Relaxed structures: C2/m CuAl(001) on Pm-3m Ca3PN(110)

4 cells of CuAl(001) on 3 of Ca3PN(110), with [010] along [1-11]; the film is strained by +0.1% and −3.6% in the plane and +1.9% along its normal. The learned potential PET-MAD placed the film on the substrate, for up to three pairs of terminations. DFT then relaxed up to 6 Å on each side of the interface, with the rest of the substrate held and the rest of the film rigid, and the same atoms of each slab alone.

The strained slab of C2/m CuAl(001) alone (60 Al and 60 Cu atoms), relaxed in r2SCAN+rVV10:
120
Lattice="4.6974 6.6432 0 -9.3948 6.6432 0 0 0 28.8" pbc="T T F"
Al 1.276 3.974 6.603
Al -4.596 5.634 6.603
Cu -2.304 6.505 6.606
Al 3.625 7.295 6.603
Cu -8.175 8.166 6.606
Al -2.247 8.956 6.603
Cu 0.045 9.826 6.606
Cu -5.827 11.487 6.606
Al -2.378 4.066 6.722
Al -0.029 7.388 6.722
Al -5.901 9.049 6.722
Al -3.552 12.37 6.723
Cu -0.504 2.741 7.763
Cu -0.569 5.278 7.817
Cu 1.845 6.063 7.763
Cu -6.441 6.939 7.817
Cu -4.027 7.723 7.762
Cu 1.78 8.6 7.818
Cu -4.092 10.261 7.817
Cu -1.678 11.045 7.763
Al -2.23 6.452 9.145
Al -8.101 8.113 9.145
Al 0.119 9.773 9.145
Al -5.753 11.434 9.145
Al 0.885 4.249 9.382
Al -4.986 5.91 9.382
Al 3.234 7.571 9.382
Al -2.638 9.232 9.382
Al -1.862 3.7 9.604
Al 0.487 7.022 9.604
Al -5.385 8.683 9.604
Al -3.037 12.005 9.604
Cu -0.092 2.45 10.924
Cu -3.51 4.866 10.895
Cu 2.256 5.771 10.924
Cu -3.615 7.432 10.924
Cu -1.161 8.187 10.895
Cu -7.033 9.848 10.895
Cu -1.267 10.754 10.923
Cu -4.684 13.17 10.895
Cu -1.811 3.664 12.239
Al -1.778 6.133 12.223
Cu 0.538 6.986 12.239
Al -7.65 7.793 12.223
Cu -5.334 8.647 12.239
Al 0.57 9.454 12.223
Al -5.301 11.115 12.223
Cu -2.985 11.968 12.239
Al 0.509 4.516 12.256
Al -5.363 6.177 12.256
Al 2.858 7.838 12.256
Al -3.014 9.498 12.256
Cu -3.527 4.885 13.542
Cu -1.179 8.207 13.542
Cu -7.05 9.867 13.542
Cu -4.702 13.189 13.542
Cu -0.122 2.462 13.591
Cu 2.227 5.783 13.591
Cu -3.645 7.444 13.591
Cu -1.297 10.765 13.591
Al -1.754 3.637 14.893
Al 0.595 6.958 14.893
Al -5.277 8.619 14.893
Al -2.928 11.941 14.893
Al -2.17 6.41 15.095
Al -8.042 8.07 15.095
Al 0.179 9.731 15.095
Al -5.693 11.392 15.095
Al 0.935 4.199 15.302
Al -4.936 5.859 15.302
Al 3.284 7.52 15.302
Al -2.588 9.181 15.302
Cu -0.697 5.377 16.599
Cu -6.569 7.038 16.599
Cu 1.652 8.699 16.599
Cu -4.22 10.36 16.599
Cu -3.165 4.615 16.652
Cu -0.816 7.937 16.652
Cu -6.688 9.598 16.652
Cu -4.339 12.919 16.652
Al -1.312 3.315 17.931
Cu 0.99 4.174 17.933
Cu -4.882 5.835 17.933
Al 1.036 6.636 17.931
Cu 3.338 7.496 17.933
Al -4.836 8.297 17.931
Cu -2.533 9.156 17.933
Al -2.487 11.619 17.931
Al 0.953 1.71 17.962
Al 3.301 5.031 17.962
Al -2.571 6.692 17.962
Al -0.222 10.013 17.962
Cu -3.166 4.622 19.213
Cu -0.711 5.378 19.236
Cu -6.582 7.038 19.236
Cu -0.817 7.944 19.213
Cu 1.638 8.699 19.236
Cu -6.689 9.605 19.213
Cu -4.234 10.36 19.236
Cu -4.34 12.926 19.213
Al 1.075 4.112 20.602
Al -4.797 5.773 20.602
Al 3.424 7.433 20.602
Al -2.448 9.094 20.602
Al -1.85 3.691 20.914
Al -2.145 6.388 20.943
Al 0.499 7.013 20.914
Al -8.016 8.049 20.943
Al -5.373 8.673 20.914
Al 0.204 9.71 20.943
Al -5.668 11.371 20.943
Al -3.024 11.995 20.914
Cu -0.265 2.57 22.156
Cu -0.388 5.147 22.177
Cu 2.083 5.892 22.156
Cu -6.259 6.808 22.177
Cu -3.788 7.553 22.156
Cu 1.961 8.469 22.177
Cu -3.911 10.129 22.177
Cu -1.44 10.874 22.156
